Relaxed structures: amorphous Si92La8 oxynitride with 65% N

A learned potential made each cell by melting and quenching, and DFT then relaxed it at 0 K.

A cell of the glass, with its volume free (La3N39O22Si38), relaxed in r2SCAN+rVV10:
102
Lattice="10.8466 0 0 0 10.8466 0 0 0 10.8466" pbc="T T T"
N 8.263 9.594 0.036
N 3.745 5.752 0.365
Si 8.128 0.336 0.512
O 0.686 1.592 0.543
N 6.881 3.167 0.468
Si 1.57 8.9 0.528
O 7.657 5.534 0.799
N 9.418 7.314 0.799
N 9.803 3.646 0.894
N 2.442 10.292 0.865
N 4.634 8.363 1.077
Si 8.108 4.016 1.188
O 4.765 0.328 1.4
Si 0.274 4.665 1.485
Si 4.415 6.788 1.521
Si 1.392 0.571 1.642
Si 3.932 9.727 1.636
N 1.3 8.158 2.042
O 5.612 5.742 2.077
N 8.265 0.7 2.179
O 1.335 3.753 2.392
Si 9.282 6.912 2.532
La 6.274 1.869 2.683
N 10.16 5.406 2.743
N 0.144 10.687 2.66
N 2.462 1.247 2.832
N 7.762 4.031 2.953
N 3.481 6.684 3.028
O 3.813 3.733 3.08
Si 6.725 5.46 3.226
Si 0.311 9.021 3.167
Si 9.561 0.644 3.301
Si 2.39 2.867 3.306
O 7.825 6.633 3.278
Si 2.528 8.048 3.306
N 3.502 9.534 3.309
N 9.64 8.314 3.437
Si 9.414 4.03 3.654
Si 3.993 5.267 3.771
N 9.768 2.267 3.946
Si 3.124 0.141 4.095
O 4.545 0.975 4.529
N 5.581 5.281 4.499
N 1.304 8.403 4.474
O 9.312 10.556 4.685
Si 8.843 8.974 4.824
O 7.264 8.84 4.925
N 2.251 2.525 5.019
O 2.962 5.119 5.027
O 9.753 4.276 5.251
Si 9.898 2.64 5.649
N 2.243 10.59 5.598
O 6.589 1.946 5.755
Si 5.007 1.672 5.986
Si 2.838 3.81 5.965
Si 1.74 8.831 6.046
Si 5.51 4.737 6.139
Si 1.749 1.263 6.199
N 4.472 3.321 6.318
O 9.324 8.109 6.268
O 7.082 4.389 6.432
N 0.261 1.953 6.599
N 2.428 7.289 6.598
La 6.796 7.631 6.729
O 8.791 2.389 6.782
Si 7.305 2.86 7.002
N 1.691 4.288 7.127
O 0.606 9.029 7.222
N 4.711 0.647 7.276
N 5.08 5.901 7.254
N 4.624 8.537 7.423
Si 1.688 5.989 7.491
Si 3.858 7.08 7.563
Si 10.284 7.949 7.66
N 2.281 1.697 7.875
Si 0.973 2.885 7.888
N 0.14 6.35 8.108
Si 5.172 9.956 8.094
N 6.836 9.676 8.225
Si 3.7 1.105 8.59
N 6.769 2.85 8.568
N 2.929 6.027 8.728
N 9.343 8.376 9.007
N 0.045 3.399 9.219
Si 10.656 5.169 9.429
Si 7.689 8.948 9.396
N 4.216 10.508 9.457
La 5.096 4.549 9.64
O 9.057 5.444 9.565
O 7.155 7.34 9.79
O 4.222 2.052 9.937
Si 7.35 2.184 9.971
N 8.95 1.49 10.282
O 2.054 7.854 10.282
Si 2.405 6.256 10.358
Si 4.975 0.628 10.619
N 6.618 0.756 10.617
Si 10.32 2.423 10.617
Si 8.336 6.494 10.577
Si 9.693 8.719 10.695
N 0.874 5.433 10.838
O 0.178 9.556 10.838

A cell of the glass, with its volume free (La4N38O21Si36), relaxed in r2SCAN+rVV10:
99
Lattice="10.4707 0 0 0 10.4707 0 0 0 10.4707" pbc="T T T"
Si 4.506 2.747 0.101
Si 8.777 5.209 0.101
O 0.767 7.407 0.085
N 6.414 7.592 0.094
Si 4.191 10.286 0.146
O 1.139 2.072 0.255
N 6.203 2.596 0.408
O 10.078 4.341 0.407
Si 9.845 8.138 0.506
N 3.717 1.368 0.668
N 8.89 6.795 0.791
Si 6.214 9.08 0.916
N 7.321 4.965 1.009
N 8.498 1.131 1.057
N 4.348 4.029 1.197
N 4.504 9.058 1.249
Si 2.118 1.307 1.274
Si 7.27 6.665 1.306
O 1.992 10.172 1.397
Si 6.102 3.946 1.57
Si 3.309 5.337 1.58
N 10.133 9.232 1.797
La 10.002 2.931 2.126
Si 8.743 10.306 2.094
N 7.422 9.201 2.167
N 4.285 6.443 2.482
Si 3.929 8.128 2.548
Si 1.227 9.226 2.49
O 2.28 7.977 2.556
O 2.154 4.851 2.715
N 1.842 1.904 2.839
N 6.825 6.882 2.95
N 5.882 4.223 3.248
O 8.954 0.593 3.584
N 6.279 1.158 3.606
Si 5.568 5.854 3.564
Si 7.663 8.152 3.73
O 4.76 8.938 3.732
O 0.086 6.072 3.79
La 4.373 2.543 3.94
O 9.29 8.15 4
N 1.429 9.835 4.098
Si 1.636 1.03 4.222
N 8.538 3.136 4.223
Si 1.363 5.139 4.152
Si 7.763 1.652 4.292
Si 5.746 10.156 4.347
O 0.589 3.694 4.544
Si 9.663 6.827 5.021
N 7.171 9.313 4.965
O 7.884 6.863 5.209
N 5.181 6.198 5.254
Si 9.57 3.754 5.375
N 2.283 5.662 5.54
N 4.823 0.265 5.617
N 2.235 1.576 5.643
Si 1.026 9.214 5.734
Si 8.565 10.053 5.827
O 10.186 10.219 5.809
N 7.827 1.134 6.022
N 0.422 7.639 6.004
N 4.315 3.599 6.14
Si 3.913 5.243 6.073
N 9.667 5.349 6.056
Si 6.634 6.51 6.225
Si 3.345 0.494 6.312
O 6.973 5.016 6.752
N 2.47 9.545 6.78
Si 1.353 6.464 6.892
N 9.429 3.11 7.107
Si 7.977 2.111 7.442
O 8.528 9.438 7.382
Si 4.73 2.787 7.541
N 6.587 7.539 7.544
La 6.118 9.9 7.567
O 3.97 1.279 7.689
Si 9.61 4.811 7.688
O 3.596 5.632 7.653
N 6.452 2.885 7.926
N 0.688 5.385 8.239
N 1.936 7.452 8.235
Si 6.818 4.57 8.301
Si 2.947 8.76 8.279
La 1.335 2.195 8.418
O 0.213 0.334 8.47
O 4.473 8.157 8.67
Si 9.224 10.215 8.697
N 8.051 1.051 8.834
N 8.391 4.966 8.9
N 3.929 3.339 9.029
Si 5.829 7.174 8.999
Si 3.962 5.056 9.146
N 5.618 5.46 9.162
O 3.081 9.957 9.411
Si 1.477 6.414 9.501
O 9.144 9.058 9.815
N 2.83 5.69 10.342
N 5.989 10.416 10.257
Si 7.222 1.265 10.436

A cell of the glass, with its volume free (La3N39O20Si37), relaxed in r2SCAN+rVV10:
99
Lattice="10.547 0 0 0 10.547 0 0 0 10.547" pbc="T T T"
Si 1.005 1.41 0.196
N 6.996 7.291 0.231
Si 9.09 10.401 0.212
Si 7.857 5.56 0.296
N 7.646 3.753 0.459
Si 6.269 2.658 0.607
N 4.499 2.975 0.65
O 8.799 1.31 0.841
Si 9.191 2.929 0.79
Si 0.47 8.983 0.828
O 9.329 8.896 0.999
Si 4.346 9.085 1.221
O 1.138 5.998 1.464
O 5.554 10.111 1.56
O 3.073 9.95 1.684
N 8.635 5.966 1.774
N 1.238 1.425 1.9
O 4.687 7.653 1.938
O 6.678 1.893 1.997
Si 3.9 3.399 2.234
N 9.938 3.526 2.23
O 4.708 4.861 2.357
N 0.817 9.273 2.532
Si 1.922 0.049 2.644
La 7.374 7.979 2.568
Si 5.753 0.794 2.739
N 2.258 3.815 2.742
Si 0.829 2.793 2.884
Si 1.73 5.486 2.903
Si 9.421 5.017 2.965
Si 4.536 6.368 2.99
N 4.428 1.899 3.172
O 8.824 10.024 3.342
O 2.956 6.431 3.406
Si 10.206 9.259 3.779
N 0.337 5.596 3.887
N 5.798 6.784 4.044
N 6.353 10.374 3.968
N 2.264 0.587 4.217
O 9.729 7.816 4.347
N 8.529 4.496 4.354
N 0.254 2.409 4.52
Si 7.883 0.047 4.635
Si 3.658 1.438 4.617
Si 9.208 2.975 5.011
O 0.094 10.195 5.037
O 4.755 4.595 5.131
N 8.216 1.594 5.211
Si 0.99 1.036 5.312
Si 0.084 6.666 5.27
Si 5.311 6.064 5.504
O 3.284 2.697 5.578
O 4.366 0.448 5.737
O 8.105 9.532 5.857
Si 8.278 5.063 5.991
N 1.275 7.524 6.066
La 5.817 8.929 6.061
N 4.217 7.136 6.227
Si 4.476 3.557 6.341
N 6.719 5.703 6.512
N 9.536 6.12 6.548
N 5.881 2.556 6.624
N 8.701 3.544 6.634
Si 7.585 2.278 6.714
Si 2.723 7.472 6.891
N 1.244 0.895 6.956
Si 4.98 1.143 7.115
La 10.475 9.381 7.323
O 3.872 4.463 7.529
O 2.548 9.019 7.848
N 5.791 10.44 7.806
O 1.414 3.276 8.02
O 7.965 1.413 8.057
Si 2.13 1.791 8.065
N 3.84 1.936 8.06
Si 6.615 6.016 8.187
Si 9.506 6.23 8.357
N 6.507 7.793 8.37
N 2.786 6.741 8.482
N 9.373 7.869 8.806
Si 6.85 0.535 8.905
Si 3.611 5.308 8.876
N 8.043 5.514 9.009
N 5.226 5.774 9.293
Si 2.776 8.238 9.29
Si 0.972 3.988 9.396
N 0.164 5.513 9.351
Si 7.854 8.232 9.398
N 2.424 1.428 9.83
Si 4.135 1.936 9.819
Si 5.536 7.413 9.782
N 7.816 9.934 9.751
N 5.889 1.554 9.88
N 2.448 4.769 10.051
N 4.261 8.534 10.142
N 0.056 2.804 10.281
Si 1.383 6.179 10.403
N 1.495 7.958 10.434
N 0.235 10.43 10.375

A cell of the glass, with its volume free (La3N39O22Si38), relaxed in r2SCAN+rVV10:
102
Lattice="10.785 0 0 0 10.785 0 0 0 10.785" pbc="T T T"
N 7.559 10.783 0.038
N 6.254 2.826 0.266
N 5.891 6.022 0.301
Si 0.552 0.97 0.426
Si 7.509 9.075 0.362
Si 10.377 8.956 0.84
Si 6.846 1.39 0.915
N 5.901 8.767 0.943
Si 0.463 3.845 1.04
Si 5.841 4.31 0.972
N 1.169 2.338 1.124
Si 2.631 8.357 1.086
Si 4.877 10.097 1.083
N 9.511 3.847 1.237
N 4.169 4.316 1.333
Si 3 5.489 1.321
O 1.031 8.186 1.327
N 8.765 8.377 1.414
Si 5.407 7.204 1.463
N 0.021 10.521 1.51
N 3.67 7.057 1.627
La 3.458 2.151 1.721
O 5.597 0.597 1.768
N 3.394 9.697 1.819
N 1.517 4.895 1.954
N 7.949 1.767 2.124
N 6.956 4.534 2.31
Si 8.279 3.444 2.353
Si 8.247 7.808 2.95
N 6.397 7.232 3.062
Si 0.319 10.725 3.177
Si 3.16 9.616 3.536
Si 7.062 5.609 3.637
N 2.011 0.192 3.661
Si 8.399 1.419 3.71
Si 1.706 4.489 3.662
O 9.946 0.862 3.848
N 8.693 6.356 3.766
O 8.367 9.17 3.77
O 0.032 9.265 3.834
N 2.227 2.943 3.888
N 8.586 3.13 4.045
O 2.989 5.485 4.001
N 2.406 8.156 4.072
N 4.807 9.659 4.133
O 4.382 1.471 4.217
O 0.276 4.909 4.331
N 7.199 0.534 4.613
Si 2.657 1.536 4.589
Si 5.667 8.178 4.591
Si 5.476 0.357 4.788
Si 3.177 6.825 4.906
Si 0.911 8.501 4.908
O 6.42 5.018 4.952
Si 9.919 5.909 4.957
Si 7.935 9.828 5.186
N 4.701 7.161 5.485
N 10.78 7.22 5.628
Si 8.63 3.424 5.682
N 6.815 8.707 5.732
O 9.173 10.159 6.149
N 2.59 0.986 6.156
N 9.062 5.03 6.179
O 2.38 6.34 6.26
O 5.248 0.303 6.443
N 9.493 2.226 6.51
N 1.543 8.947 6.467
O 7.269 3.175 6.759
La 5.17 4.683 6.827
Si 1.2 7.291 6.897
Si 9.759 0.623 7.075
Si 1.756 10.55 7.105
Si 3.957 1.091 7.185
O 4.376 2.57 7.593
La 5.589 8.574 7.664
N 0.385 0.288 7.795
Si 8.473 5.392 7.766
Si 8.385 2.483 7.86
N 3.267 10.519 8.111
N 6.86 5.865 8.189
O 9.403 6.762 8.187
N 8.435 0.832 8.313
N 1.363 6.848 8.515
O 4.201 6.832 8.463
N 8.746 3.876 8.781
Si 2.887 7.155 9.275
Si 9.263 7.854 9.42
N 7.54 8.024 9.716
Si 3.028 10.28 9.739
Si 8.957 0.218 9.805
Si 7.004 6.327 9.836
Si 0.709 6.066 9.873
N 9.765 9.427 9.957
N 0.205 4.538 10.207
N 2.89 8.607 10.162
O 10.017 1.331 10.336
O 1.84 0.338 10.407
Si 9.264 4.327 10.362
O 4.439 10.763 10.432
O 8.345 5.659 10.504
O 2.346 6.038 10.507
O 10.397 7.157 10.456
